Relaxed structures from a DFT study of interstitial W in Ta2O5 (C2/c)

They can include metastable forms and reference structures, such as a clean host or a free molecule. Learned potentials proposed many of the starting structures, and made any amorphous part.

A periodic cell (O50Ta20W, charge +2), relaxed in r2SCAN:
71
Lattice="6.4114 -7.3006 0.0282 -7.7548 -2.4335 5.341 -5.068 -7.3006 -5.3974" pbc="T T T"
Ta -0.805 -13.434 -4.071
O -5.437 -6.852 -4.074
Ta -3.54 -10.881 -3.987
Ta -3.692 -6.114 -4.016
O -1.867 -14.944 -3.372
O -1.748 -10.063 -3.388
O 2.099 -11.905 -2.864
O -4.311 -9.441 -2.889
O -7.208 -10.046 -2.598
O -0.758 -7.545 -2.56
O -0.798 -12.464 -2.506
O -3.277 -6.931 -2.055
O -3.29 -11.803 -2.029
O 3.126 -9.382 -2.004
O -6.111 -12.716 -1.564
Ta -1.438 -5.949 -1.638
Ta -1.432 -10.907 -1.454
Ta -7.831 -8.534 -1.511
O 0.333 -10.201 -1.366
O -6.088 -7.779 -1.418
O 0.322 -5.316 -1.387
Ta 2.097 -10.929 -1.306
Ta -4.299 -8.471 -1.318
Ta -4.226 -13.332 -1.195
Ta 2.08 -6.093 -1.208
O -2.49 -14.239 -0.763
O -2.465 -4.485 -0.754
O -8.865 -11.816 -0.712
O -2.471 -9.365 -0.745
O 3.944 -6.934 -0.654
O -5.012 -14.858 -0.208
O -4.971 -9.961 -0.18
O -4.97 -5.128 -0.184
O 1.46 -2.678 -0.191
O 1.413 -7.556 -0.122
O -1.448 -11.852 0.145
O -7.862 -9.43 0.098
O -1.378 -6.962 0.053
O -1.381 -2.138 0.114
O -7.804 -14.306 0.276
O -3.987 -12.495 0.626
O -10.372 -10.063 0.603
O -3.944 -7.612 0.645
O -3.963 -2.78 0.64
O 2.489 -5.191 0.689
Ta -8.495 -10.928 1.199
Ta -2.164 -8.533 1.185
Ta -8.508 -6.037 1.19
O -0.183 -4.439 1.233
Ta -2.077 -3.646 1.164
O -6.74 -11.656 1.273
O -0.36 -9.212 1.307
O -6.771 -6.825 1.28
Ta -4.978 -10.895 1.406
Ta 1.434 -8.613 1.42
Ta -5.029 -6.092 1.375
W -1.221 -6.13 1.85
O -9.556 -7.623 1.887
O -3.156 -10.093 1.992
O -3.069 -5.342 1.952
O -5.658 -9.428 2.52
O 0.581 -6.91 2.451
O -5.553 -4.575 2.494
O -8.529 -5.14 2.776
O -2.181 -7.66 2.944
O -4.665 -2.031 3.326
O -4.654 -6.931 3.401
Ta -2.804 -10.905 3.913
O -1.013 -10.202 3.968
Ta -2.947 -6.16 4.098
Ta -5.675 -3.592 4.074

A periodic cell (O120Ta48W, charge +3, atomic moments summing to 0.9 μB), relaxed in r2SCAN:
169
Lattice="-12.8228 0 -0.0563 -3.7247 7.3006 -10.7666 -3.7247 -7.3006 -10.7666" pbc="T T T"
O -17.771 -0.336 -20.887
O -7.781 0.52 -20.199
O -10.614 -0.339 -19.549
W -14.839 1.226 -19.401
O -13.123 0.275 -19.066
O -15.946 -0.29 -18.781
O -12.092 -2.064 -18.193
O -18.477 0.35 -18.195
Ta -10.23 -1.211 -17.615
O -8.456 -0.503 -17.527
Ta -16.808 1.243 -17.528
O -14.904 1.958 -17.452
Ta -6.699 -1.25 -17.394
Ta -13.039 1.29 -17.342
O -17.655 -2.092 -16.881
O -11.231 0.357 -16.855
O -17.663 2.823 -16.857
O -13.768 -0.272 -16.354
O -7.361 -2.718 -16.294
O -7.331 2.171 -16.335
O -10.236 -2.16 -16.034
O -16.623 0.252 -16.015
O -10.216 2.718 -16.014
O -12.749 -2.772 -15.496
O -6.317 -0.349 -15.481
O -12.721 2.103 -15.47
Ta -10.913 -3.648 -14.921
Ta -17.322 -1.27 -14.918
Ta -10.853 1.187 -14.932
Ta -17.309 3.681 -14.913
O -9.144 -4.375 -14.808
O -15.539 -1.96 -14.841
Ta -13.782 -1.23 -14.774
O -9.096 0.481 -14.843
Ta -7.319 1.21 -14.763
O -15.544 2.945 -14.846
Ta -7.378 -3.675 -14.698
Ta -13.775 3.657 -14.743
O -11.91 -0.336 -14.191
O -5.5 2.102 -14.156
O -11.919 4.523 -14.168
O -5.52 -2.791 -14.133
O -14.45 -4.59 -13.668
O -14.42 0.281 -13.659
O -8.023 2.705 -13.66
O -8.021 -2.146 -13.621
O -14.438 5.157 -13.634
O -17.318 -0.274 -13.366
O -17.337 -5.143 -13.338
O -10.91 -2.686 -13.345
O -10.87 2.136 -13.334
O -17.314 4.614 -13.335
O -7.025 -4.51 -12.772
O -13.416 -2.072 -12.813
O -6.995 0.366 -12.802
O -13.407 2.795 -12.811
O -7.011 5.215 -12.78
Ta -11.596 -6.032 -12.264
Ta -11.554 -1.134 -12.294
Ta -11.539 3.621 -12.273
Ta -5.172 -3.624 -12.185
O -16.222 -2.92 -12.164
O -9.788 -0.456 -12.171
Ta -5.141 1.254 -12.226
O -16.199 1.962 -12.178
Ta -5.204 6.108 -12.175
O -9.823 -5.355 -12.131
Ta -14.441 -3.617 -12.122
Ta -8.001 -1.156 -12.066
Ta -14.425 1.242 -12.086
Ta -8.019 3.638 -12.08
O -9.788 4.373 -12.145
Ta -14.487 6.131 -12.072
Ta -8.037 -6.059 -12.04
O -12.591 -4.476 -11.506
O -6.195 -2.071 -11.464
O -12.59 0.364 -11.502
O -6.178 2.784 -11.477
O -12.549 5.256 -11.504
O -15.08 -5.115 -10.955
O -15.111 -0.246 -10.96
O -8.709 -2.679 -10.949
O -8.692 2.159 -10.947
O -15.064 4.619 -10.935
O -8.694 7.028 -10.924
O -11.508 -2.078 -10.66
O -11.593 2.736 -10.655
O -5.189 -4.581 -10.607
O -5.159 0.297 -10.634
O -5.182 5.142 -10.611
O -11.488 -6.893 -10.515
O -7.706 -5.198 -10.083
O -14.107 -2.737 -10.122
O -7.683 -0.337 -10.105
O -14.09 2.095 -10.125
O -7.672 4.487 -10.116
Ta -12.289 5.892 -9.658
Ta -12.35 -3.424 -9.618
Ta -5.855 -6.08 -9.508
O -10.502 -4.408 -9.491
Ta -5.828 -1.176 -9.538
O -10.479 0.505 -9.458
Ta -12.251 1.217 -9.539
Ta -5.835 3.605 -9.523
O -10.478 5.371 -9.465
Ta -15.12 -6.099 -9.41
Ta -8.618 -3.575 -9.37
O -4.069 -1.927 -9.421
Ta -15.157 -1.139 -9.352
Ta -8.707 1.21 -9.364
O -4.063 2.898 -9.44
Ta -15.132 3.605 -9.385
Ta -8.646 5.994 -9.402
O -13.086 -5.234 -8.854
O -6.873 -2.77 -8.802
O -13.274 -0.327 -8.803
O -6.86 2.085 -8.778
O -13.245 4.498 -8.794
O -15.64 -4.587 -8.27
O -9.364 2.718 -8.251
O -9.413 -2.171 -8.245
O -2.982 0.325 -8.209
O -2.934 5.133 -8.223
O -12.264 -2.675 -7.955
O -12.257 2.163 -7.957
O -5.853 4.59 -7.96
O -5.85 -5.124 -7.938
O -5.85 -0.264 -7.939
O -8.346 -4.503 -7.401
O -14.768 -2.048 -7.435
O -8.36 0.345 -7.413
O -14.768 2.796 -7.433
Ta -6.515 -3.616 -6.812
O -4.734 -2.91 -6.772
Ta -12.939 -1.149 -6.832
O -11.15 -0.475 -6.755
Ta -6.53 1.235 -6.822
Ta -12.918 3.642 -6.813
O -11.151 4.376 -6.759
Ta -9.383 -1.188 -6.669
O -4.755 1.961 -6.726
Ta -9.377 3.673 -6.675
Ta -2.966 -3.586 -6.647
Ta -2.985 1.275 -6.604
O -7.53 -2.079 -6.091
O -13.951 0.374 -6.106
O -7.539 2.786 -6.087
O -10.037 -2.697 -5.557
O -10.04 2.162 -5.558
O -3.636 -0.257 -5.529
O -12.933 -2.127 -5.268
O -6.529 0.283 -5.241
O -12.918 2.702 -5.243
O -2.62 -2.77 -4.711
O -9.03 -0.346 -4.718
O -2.618 2.094 -4.684
O -5.416 -1.932 -4.053
Ta -7.186 -1.219 -4.131
O -11.826 0.483 -4.063
Ta -13.605 1.193 -4.138
Ta -3.641 -1.224 -3.959
Ta -10.057 1.19 -3.999
O -1.804 -0.347 -3.367
O -8.2 2.093 -3.376
O -4.31 0.277 -2.84
O -7.207 -0.276 -2.533
O -9.7 0.363 -2.009
O -12.515 -0.468 -1.384
O -2.478 0.363 -0.681

A periodic cell (O50Ta20W, charge +6), relaxed in HSE06:
71
Lattice="6.4114 -7.3006 0.0282 -7.7548 -2.4335 5.341 -5.068 -7.3006 -5.3974" pbc="T T T"
Ta -0.835 -13.503 -4.068
O -5.376 -6.735 -4.053
Ta -3.556 -10.87 -4.02
Ta -3.535 -6.418 -3.829
O -1.732 -10.073 -3.38
O -1.784 -14.96 -3.335
O 1.997 -11.769 -2.962
O -4.225 -9.387 -2.92
O -0.787 -12.421 -2.582
O -7.164 -10.03 -2.585
O -0.811 -7.535 -2.599
O -3.269 -11.796 -2.09
O 3.123 -9.357 -2.004
O -3.314 -6.924 -1.994
Ta -7.81 -8.58 -1.475
Ta -1.384 -5.995 -1.452
Ta -4.096 -13.331 -1.428
Ta -1.396 -10.92 -1.435
O -6.069 -7.844 -1.363
O 0.382 -10.258 -1.326
Ta -4.313 -8.593 -1.256
O 0.369 -5.335 -1.322
O -6.066 -12.839 -1.161
Ta 2.117 -6.069 -1.158
Ta 2.177 -10.814 -1.071
O -8.82 -11.847 -0.765
O -2.553 -14.291 -0.717
O -2.436 -9.377 -0.708
O 4.031 -6.898 -0.662
O -2.433 -4.476 -0.711
O -4.953 -5.168 -0.273
O -4.956 -10.065 -0.193
O 1.493 -2.736 -0.236
O 1.514 -7.565 -0.113
O -5.048 -14.848 -0.015
O -1.649 -11.933 0.095
O -7.829 -9.501 0.118
O -1.414 -6.969 0.116
O -1.4 -2.114 0.147
O -7.717 -14.163 0.206
O -10.336 -10.171 0.585
O -3.95 -7.66 0.64
W -6.114 -13.512 0.738
O -4.262 -12.58 0.685
O 2.566 -5.175 0.663
O -3.943 -2.772 0.651
Ta -8.53 -10.937 1.207
Ta -2.049 -8.436 1.162
O -6.818 -6.821 1.246
Ta -8.558 -6.112 1.229
Ta -1.957 -3.617 1.204
O -6.67 -11.784 1.311
O -0.33 -9.259 1.281
Ta -5.056 -6.147 1.258
O -0.251 -4.353 1.379
Ta -4.821 -10.703 1.533
Ta 1.393 -8.553 1.461
O -3.058 -5.201 1.915
O -3.09 -10.041 1.991
O -9.642 -7.654 1.969
O -5.582 -4.639 2.397
O -5.716 -9.391 2.518
O 0.724 -7.021 2.487
O -2.074 -7.585 2.809
O -8.575 -5.115 2.754
O -4.593 -6.954 3.305
O -4.616 -2.102 3.305
Ta -2.917 -6.031 3.607
Ta -2.69 -10.89 3.943
O -0.932 -10.258 4.005
Ta -5.586 -3.71 3.962

A periodic cell (O50Ta20W, charge +5, net moment 1 μB), relaxed in HSE06:
71
Lattice="6.4114 -7.3006 0.0282 -7.7548 -2.4335 5.341 -5.068 -7.3006 -5.3974" pbc="T T T"
Ta -0.846 -13.523 -4.058
Ta -3.586 -10.906 -3.987
O -5.404 -6.771 -4.035
Ta -3.571 -6.366 -3.839
O -1.763 -10.097 -3.355
O -1.797 -14.985 -3.329
O 2.076 -11.826 -2.889
O -4.262 -9.44 -2.88
O -0.791 -12.439 -2.575
O -7.186 -10.056 -2.577
O -0.804 -7.562 -2.563
O -3.285 -11.843 -2.066
O 3.115 -9.372 -1.967
O -3.305 -6.965 -1.99
Ta -7.826 -8.611 -1.458
Ta -4.121 -13.4 -1.412
Ta -1.425 -10.95 -1.419
O -6.086 -7.864 -1.354
Ta -1.408 -6.042 -1.43
O 0.354 -10.293 -1.292
O 0.349 -5.361 -1.293
O -6.081 -12.861 -1.191
Ta -4.321 -8.583 -1.249
Ta 2.151 -10.863 -1.109
Ta 2.1 -6.075 -1.146
O -2.536 -14.311 -0.708
O -8.834 -11.868 -0.738
O -2.459 -9.41 -0.691
O -2.448 -4.511 -0.69
O 4.01 -6.921 -0.648
O -4.974 -10.06 -0.165
O -4.968 -5.188 -0.232
O 1.475 -2.75 -0.194
O -4.989 -14.915 -0.055
O 1.501 -7.592 -0.104
O -1.657 -11.958 0.113
O -7.844 -9.524 0.134
O -1.439 -7.013 0.137
O -7.73 -14.201 0.184
O -1.416 -2.138 0.155
O -10.356 -10.179 0.628
W -6.122 -13.557 0.739
O -4.287 -12.611 0.699
O -3.966 -7.675 0.661
O 2.544 -5.2 0.684
O -3.951 -2.806 0.659
Ta -8.537 -10.968 1.241
Ta -2.077 -8.486 1.192
Ta -8.562 -6.143 1.248
Ta -1.992 -3.639 1.203
O -0.346 -9.284 1.301
O -6.818 -6.837 1.281
Ta -5.054 -6.157 1.302
O -6.716 -11.78 1.415
O -0.281 -4.381 1.383
Ta -4.893 -10.743 1.535
Ta 1.393 -8.599 1.452
O -3.083 -5.224 1.934
O -3.131 -10.077 2.001
O -9.61 -7.681 1.987
O -5.726 -9.397 2.536
O 0.722 -7.059 2.483
O -5.596 -4.656 2.451
O -2.105 -7.615 2.82
O -8.587 -5.138 2.767
O -4.606 -6.973 3.336
O -4.632 -2.123 3.326
Ta -2.913 -6.039 3.642
Ta -2.73 -10.915 3.946
O -0.962 -10.282 4.013
Ta -5.611 -3.713 4.012

A periodic cell (O50Ta20W, charge +4), relaxed in HSE06:
71
Lattice="6.4114 -7.3006 0.0282 -7.7548 -2.4335 5.341 -5.068 -7.3006 -5.3974" pbc="T T T"
Ta -0.84 -13.526 -4.066
Ta -3.589 -10.905 -3.978
O -5.43 -6.819 -4.034
Ta -3.633 -6.222 -3.879
O -1.77 -10.097 -3.351
O -1.799 -14.983 -3.337
O -4.275 -9.458 -2.865
O 2.079 -11.863 -2.794
O -0.785 -12.435 -2.582
O -7.183 -10.049 -2.583
O -0.783 -7.561 -2.563
O -3.279 -11.846 -2.065
O 3.108 -9.371 -1.956
O -3.289 -6.979 -1.992
Ta -7.819 -8.603 -1.458
Ta -4.13 -13.424 -1.445
Ta -1.431 -10.95 -1.426
O -6.083 -7.851 -1.36
Ta -1.445 -6.072 -1.434
O 0.343 -10.279 -1.273
Ta -4.303 -8.541 -1.268
O 0.329 -5.378 -1.291
O -6.067 -12.864 -1.226
Ta 2.137 -10.852 -1.102
Ta 2.081 -6.062 -1.146
O -2.505 -14.293 -0.722
O -8.828 -11.875 -0.727
O -2.463 -9.414 -0.692
O -2.456 -4.516 -0.678
O 4.003 -6.922 -0.649
O -4.922 -14.965 -0.224
O -4.967 -10.035 -0.156
O -4.974 -5.164 -0.184
O 1.467 -2.739 -0.178
O 1.507 -7.605 -0.119
O -1.651 -11.949 0.114
O -7.814 -9.521 0.127
O -1.454 -7.029 0.138
O -1.425 -2.146 0.141
O -7.686 -14.228 0.181
O -10.334 -10.158 0.624
W -6.036 -13.656 0.727
O -4.292 -12.642 0.705
O -3.968 -7.664 0.671
O 2.538 -5.196 0.68
O -3.946 -2.81 0.687
Ta -8.556 -10.959 1.232
Ta -2.104 -8.507 1.206
Ta -8.546 -6.142 1.243
Ta -1.994 -3.642 1.2
O -0.354 -9.28 1.308
O -6.803 -6.829 1.303
Ta -5.04 -6.137 1.347
O -6.721 -11.809 1.411
Ta 1.392 -8.605 1.442
O -0.282 -4.383 1.38
Ta -4.961 -10.759 1.515
O -3.159 -10.093 1.996
O -9.6 -7.658 1.975
O -3.071 -5.228 1.956
O 0.729 -7.033 2.421
O -5.727 -9.39 2.535
O -5.577 -4.646 2.504
O -2.118 -7.626 2.823
O -8.587 -5.134 2.76
O -4.633 -2.103 3.327
O -4.599 -6.973 3.357
Ta -2.889 -6.032 3.679
Ta -2.754 -10.915 3.93
O -0.981 -10.279 4.005
Ta -5.622 -3.67 4.065

A periodic cell (O50Ta20W, charge +3, net moment 1 μB), relaxed in HSE06:
71
Lattice="6.4114 -7.3006 0.0282 -7.7548 -2.4335 5.341 -5.068 -7.3006 -5.3974" pbc="T T T"
Ta -0.816 -13.501 -4.069
Ta -3.603 -10.925 -3.97
O -5.421 -6.834 -4.038
Ta -3.644 -6.174 -3.889
O -1.766 -10.097 -3.359
O -1.794 -14.987 -3.35
O -4.272 -9.47 -2.851
O 2.042 -11.859 -2.794
O -0.785 -12.442 -2.568
O -7.19 -10.051 -2.58
O -0.776 -7.565 -2.564
O -3.273 -11.843 -2.056
O -3.292 -6.97 -2.002
O 3.114 -9.374 -1.95
Ta -7.826 -8.586 -1.461
Ta -4.143 -13.428 -1.422
Ta -1.433 -10.944 -1.428
O -6.08 -7.853 -1.365
Ta -1.446 -6.07 -1.437
O -6.075 -12.806 -1.322
O 0.336 -10.263 -1.28
Ta -4.296 -8.53 -1.269
O 0.329 -5.384 -1.3
Ta 2.089 -6.063 -1.16
Ta 2.122 -10.887 -1.141
O -2.48 -14.283 -0.722
O -8.84 -11.872 -0.722
O -2.458 -9.405 -0.695
O -2.46 -4.529 -0.681
O 3.98 -6.946 -0.65
O -4.911 -14.975 -0.263
O -4.952 -10.034 -0.154
O -4.974 -5.161 -0.168
O 1.469 -2.73 -0.156
O 1.49 -7.607 -0.125
O -7.745 -14.323 0.146
O -1.611 -11.931 0.122
O -7.815 -9.515 0.119
O -1.455 -7.03 0.132
O -1.438 -2.171 0.155
W -6.027 -13.607 0.642
O -10.329 -10.143 0.634
O -4.185 -12.629 0.745
O -3.967 -7.664 0.669
O 2.515 -5.209 0.685
O -3.95 -2.816 0.682
Ta -8.567 -10.951 1.226
Ta -2.096 -8.508 1.216
Ta -8.548 -6.119 1.249
Ta -2.041 -3.678 1.227
O -0.347 -9.269 1.32
O -6.796 -6.813 1.311
O -6.705 -11.803 1.358
Ta 1.414 -8.598 1.432
Ta -5.024 -6.133 1.372
O -0.301 -4.382 1.372
Ta -4.927 -10.777 1.508
O -3.143 -10.091 1.998
O -9.594 -7.651 1.977
O -3.111 -5.241 1.975
O 0.749 -7.038 2.434
O -5.718 -9.419 2.539
O -5.603 -4.638 2.522
O -2.122 -7.615 2.816
O -8.569 -5.134 2.781
O -4.619 -6.984 3.349
O -4.631 -2.106 3.337
Ta -2.874 -6.049 3.76
Ta -2.772 -10.939 3.962
O -0.996 -10.274 4.025
Ta -5.639 -3.656 4.073

A periodic cell (O50Ta20W, charge +2), relaxed in HSE06:
71
Lattice="6.4114 -7.3006 0.0282 -7.7548 -2.4335 5.341 -5.068 -7.3006 -5.3974" pbc="T T T"
Ta -0.793 -13.375 -4.123
O -5.432 -6.785 -4.079
Ta -3.683 -10.971 -3.97
Ta -3.668 -6.112 -4.013
O -1.789 -14.937 -3.356
O -1.792 -10.092 -3.379
O -4.29 -9.471 -2.854
O 2.187 -11.897 -2.83
O -0.785 -12.428 -2.568
O -0.728 -7.581 -2.623
O -7.212 -10.01 -2.544
O -3.283 -11.825 -2.042
O 3.09 -9.338 -2.019
O -3.318 -6.972 -2.02
Ta -7.9 -8.48 -1.511
O -6.058 -12.681 -1.385
Ta -1.466 -10.953 -1.417
O 0.314 -10.23 -1.403
O -6.114 -7.831 -1.394
Ta -1.656 -6.05 -1.389
Ta -4.288 -13.381 -1.3
Ta 2.075 -10.881 -1.298
Ta -4.348 -8.535 -1.274
O 0.267 -5.405 -1.302
Ta 2.148 -6.003 -1.238
O -2.455 -14.24 -0.699
O -8.823 -11.777 -0.745
O -2.475 -9.4 -0.7
O 3.936 -6.929 -0.7
O -2.48 -4.469 -0.684
O -4.969 -14.88 -0.187
O -4.978 -10.02 -0.184
O 1.451 -7.555 -0.167
O -4.939 -5.104 -0.203
O 1.486 -2.691 -0.128
O -7.87 -14.31 0.098
O -1.389 -11.869 0.143
O -1.473 -7.055 0.124
O -1.471 -2.1 0.136
O -7.81 -9.292 0.263
O -10.349 -10.082 0.619
O -3.963 -7.629 0.633
O -3.97 -2.754 0.64
O -3.964 -12.509 0.65
O 2.448 -5.198 0.682
Ta -8.603 -11.122 1.134
Ta -2.122 -8.556 1.221
Ta -8.547 -6.029 1.219
Ta -2.126 -3.569 1.233
O -6.777 -11.636 1.261
O -0.345 -9.221 1.318
O -6.644 -6.785 1.253
O -0.372 -4.333 1.296
Ta -4.979 -10.995 1.373
Ta 1.416 -8.502 1.389
Ta -4.826 -6 1.369
O -9.536 -7.718 1.92
O -3.171 -10.074 1.978
O -3.096 -5.186 1.97
W -7.506 -8.369 2.061
O -5.695 -9.395 2.405
O 0.78 -7.031 2.535
O -5.638 -4.6 2.509
O -2.132 -7.571 2.788
O -8.566 -5.144 2.818
O -4.615 -6.92 3.348
O -4.628 -2.091 3.357
Ta -2.807 -10.905 3.911
Ta -2.741 -6.105 3.91
O -1.025 -10.237 3.996
Ta -5.675 -3.628 4.061

A periodic cell (O50Ta20W, charge +1, net moment 1 μB), relaxed in HSE06:
71
Lattice="6.4114 -7.3006 0.0282 -7.7548 -2.4335 5.341 -5.068 -7.3006 -5.3974" pbc="T T T"
Ta -0.793 -13.377 -4.144
O -5.44 -6.795 -4.079
Ta -3.66 -10.954 -3.974
Ta -3.674 -6.112 -4.003
O -1.796 -14.933 -3.374
O -1.792 -10.099 -3.394
O -4.283 -9.461 -2.85
O 2.17 -11.891 -2.836
O -0.79 -12.435 -2.581
O -7.21 -9.993 -2.57
O -0.814 -7.635 -2.545
O -3.286 -11.826 -2.038
O 3.089 -9.339 -2.019
O -3.336 -6.954 -2.008
Ta -7.883 -8.471 -1.528
O -6.062 -12.678 -1.382
Ta -1.463 -10.959 -1.425
O 0.317 -10.238 -1.398
O -6.104 -7.825 -1.382
Ta -1.599 -6.058 -1.398
Ta -4.293 -13.377 -1.293
Ta 2.085 -10.889 -1.293
Ta -4.326 -8.522 -1.272
O 0.29 -5.346 -1.273
Ta 2.124 -5.995 -1.242
O -2.459 -14.242 -0.711
O -8.847 -11.797 -0.735
O -2.471 -9.401 -0.699
O 3.936 -6.935 -0.703
O -2.48 -4.467 -0.688
O -4.975 -14.88 -0.184
O -4.976 -10.014 -0.182
O 1.444 -7.551 -0.168
O -4.941 -5.1 -0.2
O 1.469 -2.684 -0.133
O -7.865 -14.312 0.095
O -1.386 -11.892 0.123
O -1.468 -2.105 0.126
O -7.848 -9.35 0.19
O -1.444 -7.051 0.151
O -3.969 -12.514 0.649
O -10.361 -10.079 0.626
O -3.95 -7.629 0.637
O -3.97 -2.747 0.639
O 2.448 -5.194 0.678
Ta -8.582 -11.07 1.161
Ta -2.11 -8.532 1.223
Ta -8.526 -6.075 1.213
Ta -2.117 -3.585 1.217
O -6.771 -11.631 1.275
O -0.339 -9.23 1.325
O -6.613 -6.763 1.297
O -0.361 -4.322 1.315
Ta -4.965 -10.99 1.374
Ta 1.416 -8.503 1.389
Ta -4.841 -6.01 1.371
O -9.563 -7.747 1.905
O -3.172 -10.066 1.977
W -7.551 -8.412 2.037
O -3.088 -5.181 1.981
O -5.717 -9.399 2.407
O 0.778 -7.03 2.539
O -5.613 -4.577 2.512
O -2.13 -7.569 2.798
O -8.577 -5.145 2.802
O -4.609 -6.925 3.346
O -4.628 -2.082 3.349
Ta -2.798 -10.912 3.898
Ta -2.755 -6.087 3.914
O -1.019 -10.24 3.994
Ta -5.657 -3.62 4.064

A periodic cell (O50Ta20W), relaxed in HSE06:
71
Lattice="6.4114 -7.3006 0.0282 -7.7548 -2.4335 5.341 -5.068 -7.3006 -5.3974" pbc="T T T"
Ta -0.793 -13.417 -4.11
O -5.413 -6.789 -4.063
Ta -3.599 -10.941 -3.995
Ta -3.661 -6.057 -3.946
O -1.766 -14.948 -3.381
O -1.793 -10.068 -3.379
O -4.275 -9.467 -2.863
O 2.096 -11.823 -2.81
O -0.764 -12.431 -2.555
O -7.167 -10.013 -2.614
O -0.801 -7.546 -2.56
O -3.243 -11.791 -2.05
O 3.154 -9.372 -1.971
O -3.301 -6.953 -2.028
Ta -7.811 -8.538 -1.49
O -6.02 -12.627 -1.448
Ta -1.438 -10.942 -1.436
O -6.049 -7.844 -1.37
Ta -1.457 -6.072 -1.426
Ta -4.144 -13.385 -1.333
O 0.339 -10.223 -1.334
Ta -4.276 -8.544 -1.275
Ta 2.119 -6.071 -1.286
O 0.327 -5.396 -1.341
Ta 2.111 -10.852 -1.17
O -8.873 -11.816 -0.766
O -2.393 -14.264 -0.744
O -2.433 -9.39 -0.698
O 3.993 -6.923 -0.671
O -2.451 -4.51 -0.704
O -4.942 -14.97 -0.335
O -4.918 -10.055 -0.179
O -4.935 -5.13 -0.171
O 1.471 -2.701 -0.162
O 1.501 -7.576 -0.144
O -1.482 -11.915 0.119
O -7.872 -9.446 0.091
O -1.465 -7.031 0.127
O -1.449 -2.157 0.108
O -7.794 -14.272 0.204
W -5.914 -13.352 0.589
O -10.394 -10.08 0.584
O -3.906 -12.658 0.703
O -3.938 -7.657 0.662
O 2.493 -5.196 0.684
O -3.947 -2.778 0.655
Ta -8.656 -10.893 1.206
Ta -2.069 -3.667 1.215
O -6.898 -11.664 1.266
O -0.339 -9.224 1.318
Ta -2.121 -8.539 1.264
O -6.693 -6.811 1.308
Ta -8.465 -6.13 1.251
O -0.309 -4.35 1.317
Ta -4.984 -11.006 1.412
Ta 1.419 -8.501 1.434
Ta -4.925 -6.097 1.393
O -9.547 -7.639 1.944
O -3.113 -10.085 1.99
O -3.101 -5.204 1.973
O -5.683 -9.494 2.538
O 0.777 -7.013 2.46
O -5.614 -4.602 2.494
O -2.105 -7.567 2.825
O -8.501 -5.139 2.78
O -4.603 -6.963 3.34
O -4.612 -2.09 3.313
Ta -2.773 -10.915 3.915
Ta -2.755 -6.03 3.901
O -0.997 -10.252 3.995
Ta -5.628 -3.629 4.047

A periodic cell (O50Ta20W, charge +2, net moment 2 μB), relaxed in HSE06:
71
Lattice="6.4114 -7.3006 0.0282 -7.7548 -2.4335 5.341 -5.068 -7.3006 -5.3974" pbc="T T T"
Ta -0.765 -13.374 -4.12
O -5.406 -6.779 -4.078
Ta -3.677 -10.946 -3.965
Ta -3.65 -6.093 -4.002
O -1.789 -14.931 -3.378
O -1.792 -10.1 -3.394
O 2.209 -11.881 -2.837
O -4.289 -9.458 -2.847
O -0.776 -12.427 -2.562
O -7.213 -10.005 -2.571
O -0.83 -7.662 -2.539
O -3.283 -11.822 -2.041
O 3.091 -9.34 -2.017
O -3.321 -6.943 -2.015
Ta -1.452 -10.91 -1.469
Ta -7.883 -8.471 -1.548
O -6.073 -12.683 -1.393
O 0.328 -10.238 -1.397
O -6.107 -7.817 -1.392
Ta -1.584 -6.086 -1.383
Ta -4.302 -13.377 -1.33
Ta 2.101 -10.901 -1.28
Ta -4.332 -8.507 -1.274
O 0.319 -5.362 -1.292
Ta 2.15 -6.006 -1.169
O -2.455 -14.232 -0.718
O -8.856 -11.806 -0.741
O -2.47 -9.387 -0.706
O 3.943 -6.937 -0.676
O -2.482 -4.49 -0.683
O -4.953 -14.86 -0.181
O -4.975 -9.998 -0.171
O 1.446 -7.571 -0.167
O -4.965 -5.112 -0.192
O 1.467 -2.68 -0.126
O -7.872 -14.314 0.099
O -1.403 -11.845 0.124
O -1.469 -2.128 0.123
O -7.828 -9.353 0.177
O -1.434 -7.048 0.171
O -3.959 -12.492 0.633
O -10.346 -10.064 0.62
O -3.963 -7.626 0.639
O -3.968 -2.762 0.639
O 2.454 -5.2 0.692
Ta -8.585 -11.068 1.126
Ta -8.56 -5.969 1.144
Ta -2.118 -8.541 1.231
Ta -2.123 -3.61 1.223
O -6.771 -11.621 1.28
O -0.347 -9.242 1.326
O -6.703 -6.774 1.309
O -0.364 -4.34 1.313
Ta -4.973 -10.973 1.382
Ta 1.408 -8.529 1.395
Ta -4.878 -6.023 1.378
O -9.47 -7.691 1.904
O -3.181 -10.063 1.985
O -3.125 -5.197 1.976
W -7.521 -8.503 2.053
O -5.707 -9.389 2.434
O 0.772 -7.034 2.516
O -5.643 -4.591 2.513
O -2.135 -7.58 2.804
O -8.585 -5.133 2.768
O -4.626 -6.945 3.345
O -4.632 -2.085 3.341
Ta -2.808 -10.915 3.915
Ta -2.763 -6.1 3.909
O -1.03 -10.244 3.997
Ta -5.672 -3.624 4.061
